Relaxed structures from a DFT study of CHCN adsorbed on Co(0001)

They can include metastable forms and reference structures, such as a clean host or a free molecule. Learned potentials proposed many of the starting structures, and made any amorphous part.

A slab (C2Co64HN, net moment 103.7 μB), relaxed in rev-vdW-DF2 with the first 32 atoms held:
68
Lattice="9.913 0 0 -4.9565 8.5849 0 0 0 22.5" pbc="T T F"
Co 0 1.431 6
Co 2.478 1.431 6
Co 4.957 1.431 6
Co 7.435 1.431 6
Co -1.239 3.577 6
Co 1.239 3.577 6
Co 3.717 3.577 6
Co 6.196 3.577 6
Co -2.478 5.723 6
Co 0 5.723 6
Co 2.478 5.723 6
Co 4.957 5.723 6
Co -3.717 7.87 6
Co -1.239 7.87 6
Co 1.239 7.87 6
Co 3.717 7.87 6
Co 1.239 0.715 8.001
Co 3.717 0.715 8.001
Co 6.196 0.715 8.001
Co 8.674 0.715 8.001
Co 0 2.862 8.001
Co 2.478 2.862 8.001
Co 4.957 2.862 8.001
Co 7.435 2.862 8.001
Co -1.239 5.008 8.001
Co 1.239 5.008 8.001
Co 3.717 5.008 8.001
Co 6.196 5.008 8.001
Co -2.478 7.154 8.001
Co 0 7.154 8.001
Co 2.478 7.154 8.001
Co 4.957 7.154 8.001
Co 0.011 1.432 10.028
Co 2.484 1.435 10.013
Co 7.454 1.446 10.025
Co -1.243 3.577 10.048
Co 1.235 3.578 10.035
Co 3.719 3.565 10.026
Co -2.479 5.717 10.03
Co 2.481 5.712 10.032
Co 4.955 5.718 10.033
Co 1.228 7.848 10.045
Co -3.715 7.871 10.029
Co 3.715 7.867 10.028
Co 4.952 1.431 10.052
Co 6.189 3.563 10.065
Co 0 5.735 10.059
Co -1.232 7.864 10.071
Co 1.251 0.715 11.96
Co 3.643 0.702 12.033
Co 6.357 0.665 11.952
Co 8.73 0.705 11.966
Co 0 2.864 11.972
Co 2.474 2.869 11.954
Co -1.243 5.008 11.973
Co 1.242 5.009 11.978
Co 3.729 4.989 11.973
Co 6.192 5.015 11.974
Co -2.518 7.13 11.966
Co 2.514 7.112 11.967
Co 4.956 7.15 11.968
Co 4.954 2.896 12.073
Co 7.422 2.865 12.052
Co -0.008 7.142 12.129
C 5.18 1.122 13.431
C 6.127 2.135 13.492
N -0.284 8.527 13.503
H 6.609 2.433 14.432

A slab (C2Co64HN, net moment 103.5 μB), relaxed in rev-vdW-DF2 with the first 32 atoms held:
68
Lattice="9.913 0 0 -4.9565 8.5849 0 0 0 22.5" pbc="T T F"
Co 0 1.431 6
Co 2.478 1.431 6
Co 4.957 1.431 6
Co 7.435 1.431 6
Co -1.239 3.577 6
Co 1.239 3.577 6
Co 3.717 3.577 6
Co 6.196 3.577 6
Co -2.478 5.723 6
Co 0 5.723 6
Co 2.478 5.723 6
Co 4.957 5.723 6
Co -3.717 7.87 6
Co -1.239 7.87 6
Co 1.239 7.87 6
Co 3.717 7.87 6
Co 1.239 0.715 8.001
Co 3.717 0.715 8.001
Co 6.196 0.715 8.001
Co 8.674 0.715 8.001
Co 0 2.862 8.001
Co 2.478 2.862 8.001
Co 4.957 2.862 8.001
Co 7.435 2.862 8.001
Co -1.239 5.008 8.001
Co 1.239 5.008 8.001
Co 3.717 5.008 8.001
Co 6.196 5.008 8.001
Co -2.478 7.154 8.001
Co 0 7.154 8.001
Co 2.478 7.154 8.001
Co 4.957 7.154 8.001
Co 0.01 1.443 10.044
Co 2.486 1.425 10.045
Co 4.963 1.425 10.034
Co 7.44 1.422 10.031
Co 3.717 3.569 10.045
Co 6.202 3.572 10.027
Co -2.468 5.723 10.031
Co 2.509 5.735 9.999
Co 4.971 5.722 10.028
Co -3.711 7.872 10.035
Co 3.728 7.877 10.027
Co -1.228 3.578 10.055
Co 1.245 3.568 10.053
Co 0.009 5.724 10.058
Co -1.223 7.859 10.055
Co 1.231 7.854 10.056
Co 1.237 0.701 11.977
Co 3.722 0.712 11.967
Co 6.191 0.701 11.972
Co 8.677 0.725 11.974
Co 2.487 2.844 12.041
Co 4.955 2.85 11.969
Co 7.416 2.837 11.965
Co -1.33 4.992 12.028
Co 1.397 5.035 11.983
Co 3.767 5.006 11.961
Co 6.201 4.994 11.965
Co -2.513 7.17 11.966
Co 2.513 7.176 11.957
Co 4.956 7.152 11.971
Co -0.025 2.813 12.074
Co -0.004 7.155 12.1
C 0.202 4.523 13.432
N -0.226 5.74 13.433
C 1.178 3.532 13.482
H 1.653 3.212 14.419

A slab (C2Co64HN, net moment 103.7 μB), relaxed in rev-vdW-DF2 with the first 32 atoms held:
68
Lattice="9.913 0 0 -4.9565 8.5849 0 0 0 22.5" pbc="T T F"
Co 0 1.431 6
Co 2.478 1.431 6
Co 4.957 1.431 6
Co 7.435 1.431 6
Co -1.239 3.577 6
Co 1.239 3.577 6
Co 3.717 3.577 6
Co 6.196 3.577 6
Co -2.478 5.723 6
Co 0 5.723 6
Co 2.478 5.723 6
Co 4.957 5.723 6
Co -3.717 7.87 6
Co -1.239 7.87 6
Co 1.239 7.87 6
Co 3.717 7.87 6
Co 1.239 0.715 8.001
Co 3.717 0.715 8.001
Co 6.196 0.715 8.001
Co 8.674 0.715 8.001
Co 0 2.862 8.001
Co 2.478 2.862 8.001
Co 4.957 2.862 8.001
Co 7.435 2.862 8.001
Co -1.239 5.008 8.001
Co 1.239 5.008 8.001
Co 3.717 5.008 8.001
Co 6.196 5.008 8.001
Co -2.478 7.154 8.001
Co 0 7.154 8.001
Co 2.478 7.154 8.001
Co 4.957 7.154 8.001
Co 0.033 1.438 9.996
Co 2.494 1.428 10.03
Co 4.974 1.425 10.045
Co 7.433 1.431 10.049
Co -1.243 3.569 10.046
Co 1.25 3.583 10.026
Co 3.727 3.574 10.036
Co 6.2 3.577 10.046
Co -2.473 5.722 10.036
Co 0.004 5.722 10.03
Co 2.489 5.727 10.03
Co -1.236 7.87 10.033
Co 4.962 5.733 10.059
Co -3.725 7.859 10.059
Co 1.25 7.872 10.056
Co 3.731 7.866 10.06
Co 1.276 0.721 11.96
Co 3.728 0.707 11.976
Co 8.764 0.832 11.97
Co 0.029 2.893 11.958
Co 2.477 2.857 11.971
Co 4.945 2.862 11.975
Co 7.426 2.862 12.042
Co -1.244 5.001 11.973
Co 1.234 5.014 11.964
Co 3.719 4.964 11.969
Co 6.203 5.004 11.969
Co -2.482 7.148 11.974
Co -0.022 7.143 11.966
Co 2.434 7.08 12.026
Co 6.141 0.712 12.072
Co 4.969 7.142 12.11
C 7.821 0.028 13.476
C 7.36 1.331 13.5
N 3.639 7.593 13.478
H 7.31 1.93 14.419

A slab (C2Co64HN, net moment 103.3 μB), relaxed in rev-vdW-DF2 with the first 32 atoms held:
68
Lattice="9.913 0 0 -4.9565 8.5849 0 0 0 22.5" pbc="T T F"
Co 0 1.431 6
Co 2.478 1.431 6
Co 4.957 1.431 6
Co 7.435 1.431 6
Co -1.239 3.577 6
Co 1.239 3.577 6
Co 3.717 3.577 6
Co 6.196 3.577 6
Co -2.478 5.723 6
Co 0 5.723 6
Co 2.478 5.723 6
Co 4.957 5.723 6
Co -3.717 7.87 6
Co -1.239 7.87 6
Co 1.239 7.87 6
Co 3.717 7.87 6
Co 1.239 0.715 8.001
Co 3.717 0.715 8.001
Co 6.196 0.715 8.001
Co 8.674 0.715 8.001
Co 0 2.862 8.001
Co 2.478 2.862 8.001
Co 4.957 2.862 8.001
Co 7.435 2.862 8.001
Co -1.239 5.008 8.001
Co 1.239 5.008 8.001
Co 3.717 5.008 8.001
Co 6.196 5.008 8.001
Co -2.478 7.154 8.001
Co 0 7.154 8.001
Co 2.478 7.154 8.001
Co 4.957 7.154 8.001
Co 0.01 1.423 10.029
Co 2.488 1.425 10.033
Co 4.961 1.42 10.03
Co 1.249 3.578 10.026
Co 3.73 3.576 10.028
Co 6.217 3.555 10.045
Co -2.464 5.721 10.05
Co 0.005 5.725 10.011
Co 2.477 5.724 10.027
Co 4.947 5.738 10.024
Co -1.233 7.856 10.025
Co 1.251 7.873 10.032
Co 3.727 7.87 10.046
Co 7.445 1.441 10.059
Co -1.236 3.57 10.069
Co -3.704 7.855 10.065
Co 1.25 0.721 11.976
Co 3.71 0.693 11.971
Co 6.2 0.719 11.976
Co 8.685 0.714 11.972
Co 0.047 2.835 11.964
Co 4.928 2.82 11.966
Co 2.487 2.855 11.967
Co -1.155 4.997 12.03
Co 1.235 5.004 11.959
Co 3.667 5 11.966
Co 6.04 4.959 11.954
Co 0.01 7.161 11.952
Co 2.482 7.158 11.97
Co 4.969 7.16 12.049
Co 7.455 2.851 12.125
Co -2.473 7.182 12.07
C -2.697 5.438 13.425
N -2.201 4.251 13.485
C -3.66 6.436 13.49
H 5.774 6.732 14.433

A slab (C2Co64HN, net moment 103.9 μB), relaxed in rev-vdW-DF2 with the first 32 atoms held:
68
Lattice="9.913 0 0 -4.9565 8.5849 0 0 0 22.5" pbc="T T F"
Co 0 1.431 6
Co 2.478 1.431 6
Co 4.957 1.431 6
Co 7.435 1.431 6
Co -1.239 3.577 6
Co 1.239 3.577 6
Co 3.717 3.577 6
Co 6.196 3.577 6
Co -2.478 5.723 6
Co 0 5.723 6
Co 2.478 5.723 6
Co 4.957 5.723 6
Co -3.717 7.87 6
Co -1.239 7.87 6
Co 1.239 7.87 6
Co 3.717 7.87 6
Co 1.239 0.715 8.001
Co 3.717 0.715 8.001
Co 6.196 0.715 8.001
Co 8.674 0.715 8.001
Co 0 2.862 8.001
Co 2.478 2.862 8.001
Co 4.957 2.862 8.001
Co 7.435 2.862 8.001
Co -1.239 5.008 8.001
Co 1.239 5.008 8.001
Co 3.717 5.008 8.001
Co 6.196 5.008 8.001
Co -2.478 7.154 8.001
Co 0 7.154 8.001
Co 2.478 7.154 8.001
Co 4.957 7.154 8.001
Co 0.01 1.431 10.033
Co -1.248 3.571 10.046
Co 1.233 3.574 10.031
Co 3.696 3.586 9.997
Co -2.473 5.721 10.046
Co 0 5.719 10.036
Co 2.477 5.728 10.03
Co 4.97 5.715 10.045
Co -3.709 7.868 10.036
Co 1.24 7.87 10.03
Co 3.724 7.867 10.029
Co 2.499 1.422 10.057
Co 4.957 1.43 10.06
Co 7.436 1.43 10.057
Co 6.205 3.576 10.054
Co -1.232 7.881 10.059
Co 6.259 0.636 12.031
Co 1.257 0.71 11.973
Co 8.71 0.703 11.966
Co -0.003 2.851 11.977
Co 2.446 2.872 11.958
Co 4.86 2.978 11.98
Co -1.222 5.005 11.976
Co 1.246 5.003 11.972
Co 3.698 5.042 11.959
Co 6.212 5.012 12.043
Co 0.01 7.111 11.967
Co 4.972 7.148 11.97
Co -2.472 7.151 11.968
Co 2.494 7.16 11.966
Co 3.72 0.709 12.102
Co 7.497 2.855 12.077
N 5.055 1.204 13.447
C 5.884 2.192 13.436
C 6.27 3.527 13.488
H 6.311 4.101 14.423
